Relaxed structures from a DFT study of Si in place of Al at the 180° domain wall on (10-10) in wurtzite AlN

They can include metastable forms and reference structures, such as a clean host or a free molecule. Learned potentials proposed many of the starting structures, and made any amorphous part.

The defect with the wall at one place (Al215N216Si, charge +1), relaxed in r2SCAN+rVV10:
432
Lattice="14.9181 0 0 0 12.4148 0 -0.0006 1.5534 24.2525" pbc="T T T"
N 2.71 2.243 0.939
Al 4.63 2.243 0.944
N 7.683 2.243 0.939
Al 9.603 2.243 0.944
N 12.656 2.243 0.938
Al 14.576 2.243 0.944
N 2.71 5.346 0.939
Al 4.63 5.346 0.945
N 7.683 5.346 0.939
Al 9.603 5.346 0.945
N 12.656 5.346 0.939
Al 14.577 5.346 0.945
N 2.71 8.45 0.939
Al 4.631 8.45 0.944
N 7.683 8.45 0.939
Al 9.603 8.45 0.945
N 12.656 8.45 0.939
Al 14.576 8.45 0.944
N 2.71 11.554 0.939
Al 4.631 11.554 0.944
N 7.683 11.554 0.939
Al 9.603 11.554 0.944
N 12.656 11.554 0.939
Al 14.576 11.554 0.944
N 0.241 0.691 1.815
Al 2.129 0.691 1.801
N 5.213 0.691 1.814
Al 7.101 0.691 1.8
N 10.186 0.691 1.814
Al 12.074 0.691 1.799
N 0.241 3.794 1.816
Al 2.129 3.794 1.801
N 5.213 3.794 1.814
Al 7.101 3.794 1.801
N 10.186 3.794 1.814
Al 12.074 3.794 1.8
N 0.241 6.899 1.816
Al 2.129 6.899 1.801
N 5.213 6.899 1.814
Al 7.101 6.898 1.801
N 10.186 6.898 1.814
Al 12.074 6.899 1.8
N 0.241 10.002 1.815
Al 2.129 10.002 1.801
N 5.213 10.002 1.814
Al 7.101 10.002 1.8
N 10.186 10.002 1.814
Al 12.074 10.002 1.8
N 2.719 0.691 3.604
Al 4.616 0.691 3.608
N 7.691 0.691 3.603
Al 9.588 0.691 3.607
N 12.665 0.691 3.602
Al 14.561 0.691 3.608
N 2.719 3.794 3.604
Al 4.616 3.795 3.608
N 7.692 3.794 3.603
Al 9.588 3.795 3.608
N 12.666 3.794 3.603
Al 14.562 3.794 3.61
N 2.719 6.899 3.604
Al 4.616 6.899 3.608
N 7.692 6.899 3.603
Al 9.588 6.899 3.608
N 12.666 6.899 3.603
Al 14.562 6.9 3.61
N 2.72 10.003 3.604
Al 4.617 10.002 3.608
N 7.691 10.002 3.603
Al 9.588 10.002 3.607
N 12.665 10.002 3.602
Al 14.561 10.002 3.608
N 0.233 2.24 4.505
Al 2.13 2.242 4.49
N 5.204 2.242 4.502
Al 7.102 2.243 4.489
N 10.178 2.242 4.5
Al 12.075 2.243 4.488
N 0.233 5.347 4.501
Al 2.13 5.347 4.489
N 5.205 5.347 4.5
Al 7.102 5.347 4.489
N 10.178 5.347 4.499
Al 12.075 5.347 4.488
N 0.233 8.453 4.505
Al 2.13 8.451 4.49
N 5.204 8.451 4.502
Al 7.102 8.451 4.489
N 10.178 8.451 4.5
Al 12.074 8.451 4.488
N 0.234 11.554 4.503
Al 2.131 11.554 4.489
N 5.205 11.554 4.502
Al 7.102 11.554 4.489
N 10.178 11.554 4.5
Al 12.073 11.554 4.485
N 2.723 2.24 6.292
Al 4.613 2.243 6.298
N 7.699 2.241 6.289
Al 9.587 2.243 6.296
N 12.673 2.242 6.288
Al 14.558 2.242 6.3
N 2.726 5.347 6.289
Al 4.615 5.347 6.297
N 7.698 5.347 6.288
Al 9.586 5.347 6.295
N 12.672 5.347 6.287
Al 14.559 5.347 6.296
N 2.723 8.453 6.292
Al 4.613 8.451 6.298
N 7.699 8.453 6.289
Al 9.587 8.451 6.296
N 12.673 8.451 6.288
Al 14.558 8.452 6.3
N 2.722 11.554 6.293
Al 4.613 11.554 6.297
N 7.7 11.554 6.29
Al 9.588 11.554 6.297
N 12.672 11.554 6.284
Al 14.556 11.554 6.294
Al 12.092 0.69 7.148
Al 12.091 10.004 7.148
N 0.214 0.683 7.182
Al 2.141 0.69 7.155
N 5.192 0.69 7.167
Al 7.114 0.691 7.153
N 10.174 0.691 7.164
N 0.222 3.794 7.164
Al 2.143 3.796 7.153
N 5.195 3.794 7.163
Al 7.117 3.794 7.152
N 10.168 3.795 7.161
Al 12.087 3.795 7.15
N 0.222 6.9 7.164
Al 2.143 6.898 7.153
N 5.195 6.899 7.163
Al 7.117 6.899 7.152
N 10.168 6.899 7.161
Al 12.087 6.898 7.15
N 0.214 10.011 7.182
Al 2.141 10.004 7.154
N 5.192 10.004 7.167
Al 7.114 10.003 7.153
N 10.174 10.002 7.164
Al 0.327 0.704 9.049
N 2.234 0.691 9.043
Al 5.295 0.692 9.04
N 7.213 0.689 9.036
Al 10.274 0.691 9.036
N 12.208 0.684 9.034
Al 0.322 3.8 9.036
N 2.239 3.795 9.037
Al 5.298 3.796 9.038
N 7.218 3.794 9.035
Al 10.266 3.796 9.036
N 12.188 3.794 9.033
Al 0.321 6.894 9.036
N 2.239 6.899 9.037
Al 5.298 6.898 9.038
N 7.218 6.9 9.034
Al 10.266 6.898 9.035
N 12.188 6.9 9.033
Al 0.327 9.989 9.049
N 2.234 10.003 9.043
Al 5.295 10.002 9.04
N 7.213 10.005 9.036
Al 10.274 10.003 9.036
N 12.208 10.01 9.034
Al 2.829 2.248 9.894
N 4.711 2.243 9.909
Al 7.799 2.242 9.896
N 9.692 2.24 9.908
Al 12.768 2.247 9.892
N 14.656 2.244 9.911
Al 2.826 5.347 9.896
N 4.712 5.347 9.909
Al 7.799 5.347 9.896
N 9.688 5.347 9.908
Al 12.767 5.347 9.894
N 14.655 5.347 9.912
Al 2.829 8.445 9.894
Al 12.768 8.447 9.892
N 4.711 8.451 9.909
Al 7.799 8.452 9.896
N 9.692 8.454 9.908
N 14.656 8.45 9.911
Al 2.818 11.554 9.881
N 4.695 11.554 9.921
Al 7.802 11.554 9.892
N 9.691 11.554 9.905
Al 12.752 11.554 9.911
N 14.69 11.554 10.023
Al 0.346 2.246 11.686
N 2.23 2.239 11.696
Al 5.312 2.243 11.7
N 7.206 2.241 11.696
Al 10.287 2.244 11.701
N 12.193 2.236 11.697
Al 0.336 5.347 11.702
N 2.23 5.347 11.697
Al 5.314 5.347 11.701
N 7.209 5.347 11.696
Al 10.285 5.347 11.7
N 12.184 5.347 11.696
Al 0.346 8.448 11.686
N 2.23 8.455 11.696
Al 5.312 8.451 11.7
N 7.206 8.453 11.696
Al 10.287 8.45 11.701
N 12.193 8.459 11.697
Si 0.348 11.554 11.704
N 2.125 11.554 11.699
Al 5.327 11.554 11.701
N 7.215 11.555 11.695
Al 10.268 11.555 11.701
N 12.165 11.555 11.694
N 14.696 10.098 12.537
N 14.696 13.011 12.537
Al 2.823 3.799 12.592
N 4.719 3.793 12.59
Al 7.796 3.795 12.59
N 9.698 3.794 12.59
Al 12.764 3.795 12.592
N 14.666 3.779 12.591
Al 2.824 6.896 12.592
N 4.719 6.901 12.59
Al 7.796 6.899 12.59
N 9.698 6.901 12.59
Al 12.764 6.899 12.592
N 14.666 6.915 12.591
Al 2.817 9.989 12.599
N 4.704 10.013 12.585
Al 7.799 10 12.591
N 9.698 10.001 12.592
Al 12.745 10.015 12.583
Al 2.817 13.12 12.599
N 4.704 13.096 12.585
Al 7.798 13.109 12.591
N 9.698 13.108 12.592
Al 12.745 13.094 12.583
Al 0.34 3.796 14.385
N 2.234 3.794 14.381
Al 5.312 3.795 14.385
N 7.209 3.795 14.381
Al 10.281 3.796 14.386
N 12.18 3.795 14.381
Al 0.34 6.899 14.385
N 2.234 6.9 14.381
Al 5.312 6.899 14.385
N 7.209 6.9 14.381
Al 10.281 6.899 14.386
N 12.18 6.9 14.381
Al 0.344 10.017 14.395
N 2.231 10.006 14.379
Al 5.31 10.005 14.385
N 7.206 10.004 14.379
Al 10.284 10.002 14.386
N 12.192 10.005 14.374
Al 0.345 13.093 14.395
N 2.231 13.103 14.379
Al 5.31 13.105 14.385
N 7.206 13.106 14.379
Al 10.284 13.107 14.386
N 12.192 13.104 14.374
Al 2.825 2.246 15.282
N 4.72 2.241 15.274
Al 7.796 2.243 15.28
N 9.697 2.242 15.277
Al 12.765 2.245 15.278
N 14.666 2.232 15.258
Al 2.825 5.347 15.281
N 4.721 5.347 15.276
Al 7.795 5.347 15.28
N 9.694 5.347 15.277
Al 12.766 5.347 15.28
N 14.665 5.347 15.272
Al 2.825 8.448 15.282
Al 12.765 8.45 15.278
N 4.72 8.453 15.274
Al 7.796 8.451 15.28
N 9.697 8.453 15.277
N 14.666 8.462 15.258
Al 2.829 11.555 15.286
N 4.72 11.555 15.277
Al 7.797 11.555 15.279
N 9.699 11.555 15.276
Al 12.766 11.555 15.285
N 14.665 11.555 15.277
Al 0.335 2.241 17.068
N 2.232 2.242 17.066
Al 5.31 2.243 17.073
N 7.207 2.243 17.068
Al 10.281 2.244 17.074
N 12.181 2.242 17.066
Al 0.336 5.348 17.071
N 2.233 5.348 17.067
Al 5.309 5.347 17.073
N 7.207 5.348 17.069
Al 10.28 5.347 17.074
N 12.179 5.348 17.068
Al 0.335 8.454 17.068
N 2.232 8.453 17.066
Al 5.31 8.452 17.073
N 7.207 8.452 17.068
Al 10.281 8.451 17.074
N 12.181 8.453 17.066
Al 0.336 11.555 17.079
N 2.232 11.555 17.068
Al 5.311 11.555 17.075
N 7.209 11.555 17.068
Al 10.28 11.555 17.075
N 12.179 11.555 17.068
Al 2.822 3.796 17.967
N 4.719 3.795 17.964
Al 7.795 3.796 17.968
N 9.693 3.795 17.965
Al 12.766 3.796 17.967
N 14.665 3.793 17.958
Al 2.822 6.9 17.967
N 4.719 6.9 17.964
Al 7.795 6.899 17.968
N 9.693 6.9 17.965
Al 12.766 6.899 17.967
N 14.665 6.902 17.958
Al 2.823 10.002 17.969
N 4.72 10.003 17.965
Al 7.796 10.003 17.968
N 9.694 10.003 17.966
Al 12.766 10.003 17.969
N 14.664 10.003 17.962
Al 2.823 13.107 17.969
N 4.72 13.106 17.965
Al 7.796 13.107 17.968
N 9.694 13.107 17.966
Al 12.766 13.107 17.969
N 14.664 13.107 17.962
Al 0.333 3.795 19.759
N 2.232 3.795 19.755
Al 5.306 3.796 19.762
N 7.205 3.796 19.757
Al 10.279 3.796 19.762
N 12.179 3.796 19.756
Al 0.333 6.9 19.759
N 2.232 6.9 19.755
Al 5.306 6.9 19.762
N 7.205 6.9 19.757
Al 10.279 6.899 19.763
N 12.179 6.9 19.756
Al 0.333 10.002 19.762
N 2.232 10.003 19.756
Al 5.307 10.003 19.762
N 7.206 10.003 19.757
Al 10.279 10.003 19.764
N 12.178 10.003 19.757
Al 0.333 13.107 19.762
N 2.232 13.107 19.756
Al 5.307 13.107 19.762
N 7.206 13.107 19.757
Al 10.279 13.107 19.763
N 12.178 13.107 19.757
Al 2.823 5.348 20.649
Al 12.769 5.348 20.65
Al 2.824 2.244 20.65
N 4.719 2.244 20.654
Al 7.796 2.244 20.651
N 9.692 2.244 20.655
Al 12.769 2.244 20.651
N 14.664 2.244 20.653
N 4.719 5.348 20.653
Al 7.796 5.348 20.65
N 9.692 5.348 20.654
N 14.665 5.348 20.65
Al 2.824 8.451 20.65
N 4.719 8.451 20.654
Al 7.796 8.451 20.651
N 9.692 8.451 20.655
Al 12.769 8.451 20.651
N 14.664 8.451 20.653
Al 2.824 11.555 20.651
N 4.719 11.555 20.654
Al 7.796 11.555 20.651
N 9.692 11.555 20.655
Al 12.769 11.555 20.651
N 14.665 11.555 20.653
N 2.225 2.244 22.443
N 7.198 2.244 22.443
N 12.171 2.244 22.443
N 2.225 5.348 22.442
N 7.198 5.348 22.443
N 12.171 5.348 22.442
N 2.225 8.451 22.443
N 7.198 8.451 22.443
N 12.171 8.451 22.443
N 2.225 11.555 22.443
N 7.198 11.555 22.443
N 12.171 11.555 22.443
Al 0.337 2.244 22.454
Al 5.31 2.244 22.455
Al 10.282 2.244 22.456
Al 0.337 5.348 22.453
Al 5.309 5.348 22.454
Al 10.282 5.348 22.455
Al 0.337 8.451 22.455
Al 5.31 8.451 22.455
Al 10.282 8.451 22.456
Al 0.337 11.555 22.455
Al 5.31 11.555 22.455
Al 10.282 11.555 22.456
Al 2.808 3.796 23.312
N 4.728 3.796 23.318
Al 7.781 3.796 23.312
N 9.701 3.796 23.318
Al 12.754 3.796 23.312
N 14.674 3.796 23.317
Al 2.808 6.899 23.312
N 4.728 6.899 23.318
Al 7.781 6.9 23.313
N 9.701 6.899 23.319
Al 12.754 6.9 23.313
N 14.674 6.899 23.318
Al 2.808 10.003 23.312
N 4.728 10.003 23.318
Al 7.781 10.003 23.313
N 9.701 10.003 23.319
Al 12.754 10.003 23.312
N 14.674 10.003 23.318
Al 2.808 13.107 23.312
N 4.728 13.107 23.318
Al 7.781 13.107 23.312
N 9.701 13.107 23.319
Al 12.754 13.107 23.312
N 14.674 13.107 23.318

The defect with the wall at one place (Al215N216Si, charge +1), relaxed in r2SCAN+rVV10:
432
Lattice="14.9181 0 0 0 12.4148 0 -0.0006 1.5534 24.2525" pbc="T T T"
N 2.71 2.243 0.939
Al 4.631 2.243 0.943
N 7.684 2.243 0.938
Al 9.604 2.243 0.944
N 12.657 2.243 0.939
Al 14.577 2.243 0.945
N 2.71 5.346 0.94
Al 4.631 5.346 0.944
N 7.684 5.346 0.938
Al 9.604 5.346 0.944
N 12.657 5.346 0.94
Al 14.577 5.346 0.946
Al 9.604 8.45 0.944
N 2.711 8.45 0.94
Al 4.631 8.45 0.944
N 7.684 8.45 0.938
N 12.657 8.45 0.939
Al 14.577 8.45 0.945
N 2.711 11.554 0.939
Al 4.631 11.554 0.944
N 7.683 11.554 0.938
Al 9.604 11.554 0.944
N 12.657 11.554 0.939
Al 14.577 11.554 0.945
N 0.241 0.691 1.816
Al 2.13 0.691 1.802
N 5.214 0.691 1.813
Al 7.102 0.691 1.8
N 10.187 0.691 1.814
Al 12.075 0.691 1.801
N 0.241 3.793 1.817
Al 2.129 3.794 1.802
N 5.214 3.794 1.814
Al 7.102 3.795 1.801
N 10.187 3.794 1.814
Al 12.075 3.794 1.802
N 0.241 6.899 1.817
Al 2.129 6.899 1.802
N 5.213 6.898 1.814
Al 7.102 6.898 1.801
N 10.187 6.898 1.814
Al 12.075 6.899 1.802
N 0.241 10.002 1.817
Al 2.13 10.002 1.802
N 5.214 10.002 1.814
Al 7.102 10.002 1.8
N 10.187 10.002 1.814
Al 12.075 10.002 1.801
N 2.72 0.69 3.604
Al 4.616 0.691 3.606
N 7.692 0.691 3.602
Al 9.588 0.691 3.606
N 12.666 0.691 3.603
Al 14.561 0.69 3.608
N 2.72 3.794 3.605
Al 4.616 3.795 3.606
N 7.693 3.795 3.602
Al 9.588 3.795 3.606
N 12.667 3.794 3.604
Al 14.562 3.793 3.61
N 2.72 6.899 3.605
Al 4.616 6.898 3.606
N 7.693 6.899 3.602
Al 9.588 6.898 3.606
N 12.667 6.899 3.604
Al 14.562 6.9 3.61
N 2.72 10.003 3.604
Al 4.616 10.002 3.606
N 7.692 10.002 3.602
Al 9.588 10.002 3.606
N 12.666 10.003 3.603
Al 14.561 10.003 3.608
N 0.234 2.239 4.508
Al 2.133 2.242 4.495
N 5.205 2.243 4.5
Al 7.105 2.243 4.492
N 10.18 2.243 4.499
Al 12.078 2.242 4.494
N 0.235 5.347 4.502
Al 2.133 5.347 4.494
N 5.206 5.347 4.499
Al 7.105 5.347 4.492
N 10.18 5.347 4.499
Al 12.078 5.347 4.493
Al 7.105 8.45 4.492
N 0.234 8.454 4.508
Al 2.133 8.451 4.495
N 5.205 8.451 4.5
N 10.18 8.45 4.499
Al 12.078 8.451 4.494
N 0.234 11.554 4.507
Al 2.133 11.554 4.495
N 5.205 11.554 4.499
Al 7.105 11.554 4.492
N 10.178 11.554 4.5
Al 12.076 11.554 4.492
N 2.718 2.24 6.297
Al 4.619 2.244 6.29
N 7.691 2.243 6.29
Al 9.589 2.244 6.289
N 12.667 2.24 6.294
Al 14.565 2.239 6.299
N 2.72 5.347 6.292
Al 4.62 5.347 6.29
N 7.692 5.347 6.29
Al 9.591 5.347 6.29
N 12.666 5.347 6.292
Al 14.564 5.347 6.291
Al 4.619 8.45 6.29
Al 9.589 8.45 6.289
N 2.718 8.453 6.297
N 7.691 8.45 6.29
N 12.668 8.453 6.294
Al 14.565 8.454 6.299
N 2.719 11.554 6.295
Al 4.619 11.554 6.289
N 7.689 11.554 6.291
Al 9.588 11.554 6.29
N 12.664 11.554 6.292
Al 14.56 11.554 6.295
N 0.234 0.679 7.215
Al 2.131 0.69 7.18
N 5.201 0.691 7.189
Al 7.098 0.692 7.175
N 10.176 0.692 7.187
Al 12.07 0.691 7.175
N 0.234 3.793 7.19
Al 2.129 3.796 7.178
N 5.205 3.795 7.188
Al 7.101 3.795 7.177
N 10.178 3.794 7.187
Al 12.073 3.795 7.176
N 0.234 6.9 7.19
Al 2.129 6.897 7.178
N 5.205 6.899 7.188
Al 7.101 6.898 7.177
N 10.178 6.899 7.187
Al 12.073 6.899 7.176
N 0.234 10.014 7.215
Al 2.131 10.004 7.18
N 5.201 10.003 7.189
Al 7.098 10.001 7.175
N 10.176 10.002 7.187
Al 12.07 10.003 7.175
N 2.721 0.685 8.988
Al 4.62 0.693 8.984
N 7.692 0.693 8.973
Al 9.579 0.695 8.98
N 12.672 0.686 8.978
Al 14.548 0.702 8.999
N 2.726 3.795 8.977
Al 4.616 3.797 8.983
N 7.699 3.795 8.975
Al 9.587 3.796 8.983
N 12.674 3.794 8.974
Al 14.559 3.799 8.982
N 2.726 6.898 8.977
Al 4.617 6.896 8.983
N 7.699 6.899 8.975
Al 9.587 6.898 8.983
N 12.674 6.9 8.974
Al 14.559 6.895 8.982
N 2.721 10.008 8.988
Al 4.62 10.001 8.984
N 7.692 10.001 8.973
Al 9.579 9.999 8.98
N 12.672 10.008 8.978
Al 14.548 9.991 8.999
Al 2.149 2.249 9.842
Al 7.113 2.245 9.841
N 10.171 2.242 9.85
Al 12.086 2.244 9.836
Al 2.143 5.347 9.844
Al 7.117 5.347 9.842
N 10.171 5.347 9.848
Al 12.089 5.347 9.838
Al 2.149 8.445 9.842
Al 7.113 8.449 9.841
Al 12.086 8.45 9.836
N 10.171 8.451 9.85
Al 2.164 11.554 9.843
Al 7.118 11.554 9.838
N 10.153 11.554 9.843
Al 12.063 11.554 9.832
N 0.225 2.242 9.851
N 5.19 2.243 9.851
N 0.222 5.347 9.852
N 5.196 5.347 9.851
N 0.226 8.452 9.851
N 5.19 8.45 9.851
N 5.187 11.554 9.858
N 0.207 11.554 9.962
Al 0.326 2.243 11.713
N 2.236 2.238 11.726
Al 5.296 2.243 11.726
N 7.212 2.242 11.721
Al 10.272 2.244 11.725
N 12.206 2.235 11.717
Al 0.318 5.347 11.727
N 2.236 5.347 11.724
Al 5.298 5.347 11.727
N 7.217 5.347 11.721
Al 10.27 5.347 11.724
N 12.195 5.347 11.718
Al 0.326 8.451 11.713
N 2.236 8.456 11.725
Al 5.296 8.451 11.726
N 7.213 8.452 11.721
Al 10.272 8.451 11.725
N 12.206 8.459 11.717
Si 0.361 11.554 11.724
Al 5.321 11.554 11.731
N 7.227 11.554 11.719
Al 10.249 11.555 11.719
N 12.17 11.555 11.706
N 2.146 11.554 11.756
N 14.69 10.102 12.533
N 14.69 13.008 12.533
Al 2.825 3.799 12.588
N 4.71 3.793 12.594
Al 7.8 3.795 12.584
N 9.691 3.794 12.592
Al 12.767 3.794 12.585
N 14.658 3.779 12.594
Al 2.825 6.895 12.588
N 4.71 6.901 12.594
Al 7.8 6.899 12.584
N 9.691 6.901 12.592
Al 12.767 6.9 12.585
N 14.658 6.915 12.594
Al 2.827 9.985 12.605
N 4.701 10.013 12.589
Al 7.803 9.999 12.585
N 9.69 10.001 12.593
Al 12.751 10.021 12.568
Al 2.826 13.124 12.604
N 4.701 13.096 12.589
Al 7.803 13.11 12.585
N 9.69 13.108 12.593
Al 12.751 13.088 12.568
Al 0.342 3.796 14.39
N 2.234 3.795 14.383
Al 5.315 3.796 14.39
N 7.209 3.794 14.381
Al 10.284 3.796 14.39
N 12.18 3.795 14.379
Al 0.342 6.899 14.39
N 2.234 6.9 14.383
Al 5.315 6.899 14.39
N 7.21 6.9 14.381
Al 10.284 6.898 14.39
N 12.18 6.9 14.379
Al 0.346 10.017 14.4
N 2.231 10.005 14.384
Al 5.315 10.004 14.392
N 7.208 10.004 14.379
Al 10.289 10.003 14.387
N 12.195 10.006 14.367
Al 0.346 13.092 14.4
N 2.231 13.104 14.384
Al 5.315 13.105 14.392
N 7.208 13.106 14.379
Al 10.289 13.107 14.387
N 12.195 13.104 14.367
Al 2.824 2.248 15.284
N 4.72 2.241 15.275
Al 7.797 2.243 15.278
N 9.698 2.241 15.276
Al 12.764 2.244 15.274
N 14.666 2.232 15.257
Al 2.824 5.347 15.28
N 4.722 5.347 15.277
Al 7.794 5.347 15.278
N 9.694 5.347 15.277
Al 12.764 5.347 15.278
N 14.665 5.347 15.273
Al 2.824 8.447 15.284
N 4.72 8.453 15.275
Al 7.797 8.451 15.278
N 9.698 8.454 15.276
Al 12.764 8.45 15.274
N 14.666 8.462 15.257
Al 2.828 11.555 15.288
N 4.721 11.555 15.278
Al 7.799 11.555 15.277
N 9.701 11.555 15.274
Al 12.765 11.555 15.28
N 14.665 11.555 15.277
Al 0.335 2.241 17.069
N 2.232 2.243 17.068
Al 5.311 2.244 17.074
N 7.208 2.243 17.068
Al 10.282 2.244 17.073
N 12.182 2.242 17.064
Al 0.336 5.348 17.072
N 2.233 5.347 17.068
Al 5.31 5.347 17.074
N 7.207 5.348 17.069
Al 10.281 5.347 17.073
N 12.179 5.348 17.067
Al 0.335 8.454 17.069
N 2.232 8.452 17.068
Al 5.311 8.451 17.074
N 7.208 8.452 17.068
Al 10.282 8.451 17.073
N 12.182 8.453 17.064
Al 0.337 11.555 17.081
N 2.233 11.555 17.07
Al 5.313 11.555 17.076
N 7.21 11.555 17.067
Al 10.281 11.555 17.075
N 12.181 11.555 17.066
Al 2.822 3.796 17.968
N 4.72 3.795 17.964
Al 7.796 3.796 17.967
N 9.694 3.795 17.965
Al 12.766 3.795 17.965
N 14.665 3.793 17.958
Al 2.822 6.899 17.968
N 4.72 6.9 17.964
Al 7.796 6.899 17.967
N 9.694 6.9 17.965
Al 12.766 6.9 17.965
N 14.665 6.902 17.958
Al 2.824 10.002 17.97
N 4.721 10.003 17.965
Al 7.796 10.003 17.968
N 9.695 10.003 17.965
Al 12.767 10.003 17.967
N 14.665 10.003 17.963
Al 2.823 13.108 17.97
N 4.72 13.107 17.965
Al 7.796 13.107 17.967
N 9.695 13.107 17.965
Al 12.766 13.107 17.967
N 14.665 13.107 17.963
Al 0.333 3.795 19.759
N 2.232 3.796 19.756
Al 5.307 3.796 19.762
N 7.206 3.796 19.757
Al 10.28 3.796 19.762
N 12.179 3.795 19.755
Al 0.333 6.9 19.759
N 2.232 6.9 19.756
Al 5.307 6.9 19.762
N 7.206 6.9 19.757
Al 10.279 6.9 19.762
N 12.179 6.9 19.755
Al 0.334 10.002 19.762
N 2.233 10.003 19.758
Al 5.308 10.003 19.763
N 7.207 10.003 19.757
Al 10.279 10.003 19.763
N 12.179 10.003 19.756
Al 0.334 13.107 19.762
N 2.233 13.107 19.757
Al 5.308 13.107 19.763
N 7.207 13.107 19.757
Al 10.279 13.107 19.763
N 12.179 13.107 19.756
Al 2.824 5.348 20.65
Al 7.797 5.348 20.65
Al 12.769 5.348 20.649
Al 2.824 2.244 20.651
N 4.719 2.244 20.654
Al 7.797 2.244 20.65
N 9.693 2.244 20.654
Al 12.769 2.244 20.65
N 14.665 2.244 20.653
N 4.719 5.348 20.653
N 9.693 5.348 20.654
N 14.665 5.348 20.651
Al 2.824 8.451 20.651
N 4.719 8.451 20.654
Al 7.797 8.451 20.65
N 9.693 8.451 20.654
Al 12.769 8.451 20.65
N 14.665 8.451 20.653
Al 2.824 11.555 20.651
N 4.72 11.555 20.654
Al 7.797 11.555 20.651
N 9.693 11.555 20.654
Al 12.769 11.555 20.651
N 14.665 11.555 20.653
N 2.225 2.244 22.443
N 7.198 2.244 22.443
N 12.172 2.244 22.443
N 2.225 5.348 22.442
N 7.198 5.348 22.443
N 12.172 5.348 22.442
N 2.225 8.451 22.443
N 7.198 8.451 22.443
N 12.172 8.451 22.443
N 2.225 11.555 22.443
N 7.199 11.555 22.443
N 12.172 11.555 22.443
Al 0.337 2.244 22.455
Al 5.31 2.244 22.455
Al 10.283 2.244 22.455
Al 0.337 5.348 22.453
Al 5.31 5.348 22.454
Al 10.283 5.348 22.455
Al 0.337 8.451 22.455
Al 5.31 8.451 22.455
Al 10.283 8.451 22.455
Al 0.337 11.555 22.455
Al 5.31 11.555 22.455
Al 10.283 11.555 22.455
Al 2.808 3.796 23.312
N 4.728 3.796 23.318
Al 7.782 3.796 23.312
N 9.702 3.796 23.318
Al 12.754 3.796 23.312
N 14.675 3.796 23.318
Al 2.808 6.899 23.313
N 4.728 6.899 23.318
Al 7.782 6.899 23.312
N 9.702 6.899 23.318
Al 12.755 6.899 23.313
N 14.675 6.899 23.319
Al 2.808 10.003 23.313
N 4.728 10.003 23.318
Al 7.782 10.003 23.312
N 9.702 10.003 23.318
Al 12.754 10.003 23.313
N 14.675 10.003 23.319
Al 2.808 13.107 23.313
N 4.729 13.107 23.318
Al 7.782 13.107 23.312
N 9.702 13.107 23.318
Al 12.754 13.107 23.313
N 14.675 13.107 23.318
